Relaxed structures from a DFT study of the reaction As2(g) → As2* (adsorption of a growth species) on H-covered GaP(001)-2×2; one H on each dimer

They can include metastable forms, forms that only their symmetry keeps from distorting, and reference structures, such as a clean host or a free molecule. Many lattices were held, and may come from another functional. Learned potentials proposed many of the starting structures, and made any amorphous part.

A slab (2 As, 24 Ga, 16 H and 32 P atoms), relaxed in r2SCAN+rVV10 with the first 28 atoms held:
74
Lattice="10.8736 0 0 0 10.8736 0 0 0 25" pbc="T T F"
H 0.59 0.59 6
H 6.027 0.59 6
H 2.128 2.128 6
H 7.565 2.128 6
H 4.846 4.846 6
H 10.283 4.846 6
H 0.59 6.027 6
H 6.027 6.027 6
H 2.128 7.565 6
H 7.565 7.565 6
H 4.846 10.283 6
H 10.283 10.283 6
P 1.359 1.359 6.929
P 6.796 1.359 6.929
P 4.078 4.078 6.929
P 9.514 4.078 6.929
P 1.359 6.796 6.929
P 6.796 6.796 6.929
P 4.078 9.514 6.929
P 9.514 9.514 6.929
Ga 2.718 0 8.288
Ga 8.155 0 8.288
Ga 0 2.718 8.288
Ga 5.437 2.718 8.288
Ga 2.718 5.437 8.288
Ga 8.155 5.437 8.288
Ga 0 8.155 8.288
Ga 5.437 8.155 8.288
P 9.47 1.432 9.636
P 6.853 4.04 9.633
P 1.434 9.467 9.64
P 6.787 9.547 9.64
P 4.102 1.359 9.653
P 1.369 4.104 9.657
P 9.548 6.786 9.651
P 4.035 6.856 9.661
Ga 0.025 0.02 10.831
Ga 2.815 2.81 10.945
Ga 5.433 5.418 10.886
Ga 8.199 8.209 10.898
Ga 5.475 0.038 11.106
Ga 8.195 2.783 11.12
Ga 0.038 5.454 11.118
Ga 2.772 8.22 11.158
P 1.36 1.424 12.13
P 6.797 6.838 12.136
P 9.578 9.546 12.171
P 4.237 4.019 12.297
P 6.875 1.381 12.519
P 9.513 4.136 12.572
P 1.412 6.825 12.562
P 4.126 9.58 12.599
Ga 2.595 0.197 13.672
Ga 0.003 2.529 13.695
Ga 3.001 5.413 13.694
Ga 8.1 5.714 13.712
Ga 5.529 7.986 13.737
Ga 10.709 8.226 13.724
Ga 8.392 10.835 13.711
Ga 5.541 2.706 14.041
P 1.837 3.588 14.818
P 7.469 8.908 14.848
P 6.206 4.837 14.943
P 0.733 10.173 14.857
P 3.449 2.024 14.977
P 9.041 7.339 15.141
P 10.039 0.869 15.16
P 4.589 6.36 15.178
H 1.583 3.834 16.189
H 7.149 9.249 16.182
H 1.116 9.882 16.187
As 6.35 1.365 16.268
H 6.608 4.644 16.285
As 4.26 1.293 17.051

A slab (2 As, 24 Ga, 16 H and 32 P atoms), relaxed in r2SCAN+rVV10 with the first 28 atoms held:
74
Lattice="10.8736 0 0 0 10.8736 0 0 0 25" pbc="T T F"
H 0.59 0.59 6
H 6.027 0.59 6
H 2.128 2.128 6
H 7.565 2.128 6
H 4.846 4.846 6
H 10.283 4.846 6
H 0.59 6.027 6
H 6.027 6.027 6
H 2.128 7.565 6
H 7.565 7.565 6
H 4.846 10.283 6
H 10.283 10.283 6
P 1.359 1.359 6.929
P 6.796 1.359 6.929
P 4.078 4.078 6.929
P 9.514 4.078 6.929
P 1.359 6.796 6.929
P 6.796 6.796 6.929
P 4.078 9.514 6.929
P 9.514 9.514 6.929
Ga 2.718 0 8.288
Ga 8.155 0 8.288
Ga 0 2.718 8.288
Ga 5.437 2.718 8.288
Ga 2.718 5.437 8.288
Ga 8.155 5.437 8.288
Ga 0 8.155 8.288
Ga 5.437 8.155 8.288
P 6.869 4.029 9.642
P 1.351 4.112 9.642
P 4.029 6.868 9.649
P 1.428 9.467 9.642
P 6.791 9.547 9.643
P 4.113 1.351 9.651
P 9.467 1.431 9.65
P 9.549 6.788 9.651
Ga 0.029 0.023 10.848
Ga 5.467 5.458 10.843
Ga 2.769 2.776 10.898
Ga 8.206 8.212 10.902
Ga 5.476 0.023 11.121
Ga 0.031 5.456 11.123
Ga 8.213 2.787 11.164
Ga 2.767 8.22 11.161
P 1.387 1.395 12.143
P 6.831 6.821 12.143
P 4.128 4.126 12.173
P 9.565 9.563 12.184
P 6.838 1.402 12.572
P 9.565 4.125 12.606
P 1.396 6.827 12.571
P 4.128 9.561 12.589
Ga 2.7 0.258 13.71
Ga 0.122 2.557 13.739
Ga 5.278 2.825 13.733
Ga 2.964 5.414 13.732
Ga 8.114 5.675 13.736
Ga 5.538 7.974 13.713
Ga 10.717 8.251 13.735
Ga 8.399 10.861 13.735
P 7.452 8.93 14.84
P 2.06 3.469 14.855
P 6.182 4.766 14.866
P 0.791 10.176 14.85
P 10.088 0.879 15.148
P 3.622 1.896 15.139
P 9.024 7.355 15.137
P 4.616 6.339 15.151
H 1.74 3.787 16.194
H 6.5 4.453 16.207
H 7.113 9.246 16.176
H 1.124 9.862 16.188
As 8.992 3.19 16.998
As 10.101 4.995 17.003

A slab (2 As, 24 Ga, 16 H and 32 P atoms), relaxed in r2SCAN+rVV10 with the first 28 atoms held:
74
Lattice="10.8736 0 0 0 10.8736 0 0 0 25" pbc="T T F"
H 0.59 0.59 6
H 6.027 0.59 6
H 2.128 2.128 6
H 7.565 2.128 6
H 4.846 4.846 6
H 10.283 4.846 6
H 0.59 6.027 6
H 6.027 6.027 6
H 2.128 7.565 6
H 7.565 7.565 6
H 4.846 10.283 6
H 10.283 10.283 6
P 1.359 1.359 6.929
P 6.796 1.359 6.929
P 4.078 4.078 6.929
P 9.514 4.078 6.929
P 1.359 6.796 6.929
P 6.796 6.796 6.929
P 4.078 9.514 6.929
P 9.514 9.514 6.929
Ga 2.718 0 8.288
Ga 8.155 0 8.288
Ga 0 2.718 8.288
Ga 5.437 2.718 8.288
Ga 2.718 5.437 8.288
Ga 8.155 5.437 8.288
Ga 0 8.155 8.288
Ga 5.437 8.155 8.288
P 4.113 1.354 9.637
P 1.355 4.112 9.642
P 1.433 9.462 9.638
P 6.803 9.531 9.634
P 9.465 1.431 9.65
P 6.862 4.043 9.655
P 9.537 6.792 9.664
P 4.037 6.859 9.651
Ga 0.028 0.013 10.838
Ga 2.772 2.772 10.892
Ga 5.499 5.5 10.885
Ga 8.167 8.179 10.947
Ga 5.475 0.007 11.073
Ga 0.035 5.459 11.114
Ga 2.788 8.22 11.15
Ga 8.204 2.784 11.162
P 1.376 1.398 12.134
P 4.17 4.091 12.17
P 9.579 9.533 12.169
P 6.716 6.931 12.262
P 6.846 1.343 12.541
P 4.118 9.603 12.547
P 9.556 4.14 12.591
P 1.418 6.828 12.569
Ga 2.671 0.24 13.703
Ga 0.082 2.536 13.712
Ga 5.269 2.708 13.71
Ga 2.917 5.327 13.68
Ga 8.113 5.722 13.687
Ga 10.721 8.238 13.74
Ga 8.43 10.834 13.717
Ga 5.435 8.245 14.037
P 2.021 3.448 14.841
P 6.312 4.55 14.836
P 7.555 8.927 14.93
P 0.758 10.185 14.858
P 4.746 6.169 14.998
P 10.063 0.89 15.149
P 3.583 1.878 15.15
P 9.071 7.306 15.162
H 1.704 3.818 16.169
H 6.577 4.318 16.207
H 1.108 9.883 16.195
As 4.079 9.068 16.267
H 7.343 9.312 16.274
As 3.995 6.986 17.064

A slab (2 As, 24 Ga, 16 H and 32 P atoms), relaxed in r2SCAN+rVV10 with the first 28 atoms held:
74
Lattice="10.8736 0 0 0 10.8736 0 0 0 25" pbc="T T F"
H 0.59 0.59 6
H 6.027 0.59 6
H 2.128 2.128 6
H 7.565 2.128 6
H 4.846 4.846 6
H 10.283 4.846 6
H 0.59 6.027 6
H 6.027 6.027 6
H 2.128 7.565 6
H 7.565 7.565 6
H 4.846 10.283 6
H 10.283 10.283 6
P 1.359 1.359 6.929
P 6.796 1.359 6.929
P 4.078 4.078 6.929
P 9.514 4.078 6.929
P 1.359 6.796 6.929
P 6.796 6.796 6.929
P 4.078 9.514 6.929
P 9.514 9.514 6.929
Ga 2.718 0 8.288
Ga 8.155 0 8.288
Ga 0 2.718 8.288
Ga 5.437 2.718 8.288
Ga 2.718 5.437 8.288
Ga 8.155 5.437 8.288
Ga 0 8.155 8.288
Ga 5.437 8.155 8.288
P 9.463 1.436 9.65
P 6.867 4.03 9.643
P 1.352 4.11 9.642
P 1.434 9.464 9.64
P 6.79 9.547 9.643
P 4.115 1.347 9.652
P 9.551 6.786 9.653
P 4.028 6.869 9.652
Ga 0.032 0.024 10.834
Ga 5.465 5.457 10.845
Ga 2.769 2.773 10.896
Ga 8.207 8.212 10.901
Ga 5.475 0.018 11.127
Ga 0.039 5.456 11.125
Ga 8.205 2.786 11.169
Ga 2.772 8.221 11.169
P 1.391 1.387 12.139
P 6.827 6.824 12.141
P 4.124 4.123 12.173
P 9.568 9.569 12.168
P 6.835 1.396 12.578
P 9.567 4.125 12.607
P 1.4 6.832 12.578
P 4.127 9.56 12.608
Ga 2.69 0.26 13.727
Ga 0.111 2.533 13.727
Ga 5.265 2.814 13.733
Ga 2.968 5.412 13.737
Ga 8.117 5.685 13.726
Ga 5.554 7.978 13.73
Ga 10.717 8.268 13.726
Ga 8.417 10.863 13.733
P 2.033 3.48 14.848
P 7.471 8.932 14.834
P 6.207 4.738 14.851
P 0.771 10.19 14.858
P 9.026 7.366 15.132
P 10.075 0.887 15.166
P 3.601 1.912 15.154
P 4.652 6.31 15.16
H 1.691 3.806 16.181
H 6.56 4.442 16.191
H 7.116 9.215 16.179
H 1.106 9.86 16.192
As 7.918 6.364 17.958
As 6.042 7.335 18.035

A slab (2 As, 24 Ga, 16 H and 32 P atoms), relaxed in r2SCAN+rVV10 with the first 28 atoms held:
74
Lattice="10.8736 0 0 0 10.8736 0 0 0 25" pbc="T T F"
H 0.59 0.59 6
H 6.027 0.59 6
H 2.128 2.128 6
H 7.565 2.128 6
H 4.846 4.846 6
H 10.283 4.846 6
H 0.59 6.027 6
H 6.027 6.027 6
H 2.128 7.565 6
H 7.565 7.565 6
H 4.846 10.283 6
H 10.283 10.283 6
P 1.359 1.359 6.929
P 6.796 1.359 6.929
P 4.078 4.078 6.929
P 9.514 4.078 6.929
P 1.359 6.796 6.929
P 6.796 6.796 6.929
P 4.078 9.514 6.929
P 9.514 9.514 6.929
Ga 2.718 0 8.288
Ga 8.155 0 8.288
Ga 0 2.718 8.288
Ga 5.437 2.718 8.288
Ga 2.718 5.437 8.288
Ga 8.155 5.437 8.288
Ga 0 8.155 8.288
Ga 5.437 8.155 8.288
P 9.463 1.434 9.649
P 6.869 4.029 9.642
P 1.353 4.11 9.643
P 1.433 9.463 9.64
P 6.789 9.548 9.641
P 4.114 1.349 9.653
P 9.553 6.785 9.652
P 4.029 6.869 9.65
Ga 0.027 0.019 10.833
Ga 5.468 5.459 10.841
Ga 2.77 2.774 10.901
Ga 8.206 8.212 10.896
Ga 5.474 0.018 11.125
Ga 0.039 5.455 11.126
Ga 8.206 2.785 11.169
Ga 2.77 8.219 11.168
P 1.385 1.383 12.132
P 6.828 6.828 12.137
P 4.128 4.129 12.173
P 9.564 9.563 12.172
P 6.835 1.393 12.576
P 9.564 4.123 12.607
P 1.4 6.831 12.577
P 4.13 9.555 12.607
Ga 2.672 0.239 13.716
Ga 0.104 2.525 13.724
Ga 5.283 2.83 13.727
Ga 2.969 5.416 13.736
Ga 8.126 5.699 13.723
Ga 5.552 7.969 13.733
Ga 10.703 8.25 13.728
Ga 8.409 10.855 13.733
P 2.023 3.485 14.83
P 7.472 8.92 14.846
P 6.215 4.749 14.853
P 0.763 10.18 14.857
P 3.583 1.927 15.118
P 10.072 0.881 15.165
P 4.644 6.306 15.167
P 9.038 7.349 15.15
H 1.739 3.823 16.181
H 6.538 4.414 16.19
H 7.132 9.246 16.179
H 1.109 9.858 16.19
As 4.568 2.893 17.888
As 3.587 4.758 18.077

A slab (2 As, 24 Ga, 16 H and 32 P atoms), relaxed in r2SCAN+rVV10 with the first 28 atoms held:
74
Lattice="10.8736 0 0 0 10.8736 0 0 0 25" pbc="T T F"
H 0.59 0.59 6
H 6.027 0.59 6
H 2.128 2.128 6
H 7.565 2.128 6
H 4.846 4.846 6
H 10.283 4.846 6
H 0.59 6.027 6
H 6.027 6.027 6
H 2.128 7.565 6
H 7.565 7.565 6
H 4.846 10.283 6
H 10.283 10.283 6
P 1.359 1.359 6.929
P 6.796 1.359 6.929
P 4.078 4.078 6.929
P 9.514 4.078 6.929
P 1.359 6.796 6.929
P 6.796 6.796 6.929
P 4.078 9.514 6.929
P 9.514 9.514 6.929
Ga 2.718 0 8.288
Ga 8.155 0 8.288
Ga 0 2.718 8.288
Ga 5.437 2.718 8.288
Ga 2.718 5.437 8.288
Ga 8.155 5.437 8.288
Ga 0 8.155 8.288
Ga 5.437 8.155 8.288
P 9.464 1.435 9.65
P 6.867 4.029 9.642
P 1.351 4.111 9.641
P 1.433 9.464 9.64
P 6.79 9.547 9.643
P 4.116 1.347 9.651
P 9.551 6.786 9.652
P 4.028 6.869 9.652
Ga 0.031 0.023 10.834
Ga 5.465 5.458 10.844
Ga 2.767 2.772 10.893
Ga 8.208 8.212 10.901
Ga 5.476 0.018 11.126
Ga 0.038 5.457 11.125
Ga 8.206 2.786 11.169
Ga 2.77 8.221 11.169
P 1.39 1.387 12.137
P 6.828 6.825 12.14
P 4.123 4.121 12.17
P 9.568 9.568 12.17
P 6.835 1.396 12.577
P 9.566 4.126 12.606
P 1.398 6.833 12.579
P 4.127 9.56 12.606
Ga 2.689 0.26 13.725
Ga 0.11 2.534 13.725
Ga 5.264 2.813 13.73
Ga 2.964 5.41 13.732
Ga 8.117 5.687 13.727
Ga 5.557 7.981 13.726
Ga 10.713 8.266 13.731
Ga 8.416 10.863 13.732
P 2.032 3.479 14.847
P 6.207 4.738 14.847
P 7.47 8.932 14.835
P 0.771 10.191 14.858
P 9.024 7.364 15.14
P 10.075 0.888 15.165
P 3.6 1.911 15.152
P 4.653 6.309 15.151
H 1.691 3.807 16.18
H 6.558 4.449 16.19
H 7.112 9.221 16.177
H 1.109 9.865 16.192
As 7.804 6.322 17.986
As 5.937 7.314 17.975

A slab (2 As, 24 Ga, 16 H and 32 P atoms), relaxed in r2SCAN+rVV10 with the first 28 atoms held:
74
Lattice="10.8736 0 0 0 10.8736 0 0 0 25" pbc="T T F"
H 0.59 0.59 6
H 6.027 0.59 6
H 2.128 2.128 6
H 7.565 2.128 6
H 4.846 4.846 6
H 10.283 4.846 6
H 0.59 6.027 6
H 6.027 6.027 6
H 2.128 7.565 6
H 7.565 7.565 6
H 4.846 10.283 6
H 10.283 10.283 6
P 1.359 1.359 6.929
P 6.796 1.359 6.929
P 4.078 4.078 6.929
P 9.514 4.078 6.929
P 1.359 6.796 6.929
P 6.796 6.796 6.929
P 4.078 9.514 6.929
P 9.514 9.514 6.929
Ga 2.718 0 8.288
Ga 8.155 0 8.288
Ga 0 2.718 8.288
Ga 5.437 2.718 8.288
Ga 2.718 5.437 8.288
Ga 8.155 5.437 8.288
Ga 0 8.155 8.288
Ga 5.437 8.155 8.288
P 4.089 1.354 9.646
P 6.878 4.018 9.622
P 1.362 4.087 9.64
P 4.022 6.876 9.641
P 6.814 9.535 9.641
P 9.486 1.413 9.656
P 9.544 6.81 9.65
P 1.402 9.497 9.675
Ga 5.477 5.456 10.797
Ga 2.74 2.741 10.945
Ga 0.016 0.045 10.954
Ga 8.25 8.251 10.951
Ga 5.467 0.013 11.061
Ga 8.22 2.768 11.128
Ga 0.037 5.456 11.067
Ga 2.759 8.23 11.155
P 4.147 4.125 12.127
P 6.84 6.809 12.096
P 1.348 1.426 12.293
P 9.533 9.621 12.331
P 6.794 1.408 12.489
P 9.551 4.154 12.531
P 1.397 6.797 12.531
P 4.164 9.557 12.561
Ga 2.784 0.241 13.749
Ga 5.297 2.826 13.68
Ga 3.02 5.435 13.67
Ga 8.12 5.666 13.682
Ga 5.533 7.919 13.663
Ga 10.723 8.167 13.755
Ga 0.131 2.81 13.866
Ga 8.117 10.837 13.858
P 6.205 4.749 14.822
P 2.216 3.533 14.868
P 7.42 8.739 14.865
P 10.495 0.473 14.973
P 1.166 9.794 15.007
P 4.634 6.322 15.128
P 3.706 1.915 15.155
P 9.038 7.252 15.155
H 1.955 3.923 16.2
H 6.546 4.419 16.155
H 7.016 8.993 16.195
As 8.599 0.614 16.251
As 10.338 2.358 16.271
H 1.549 9.428 16.322
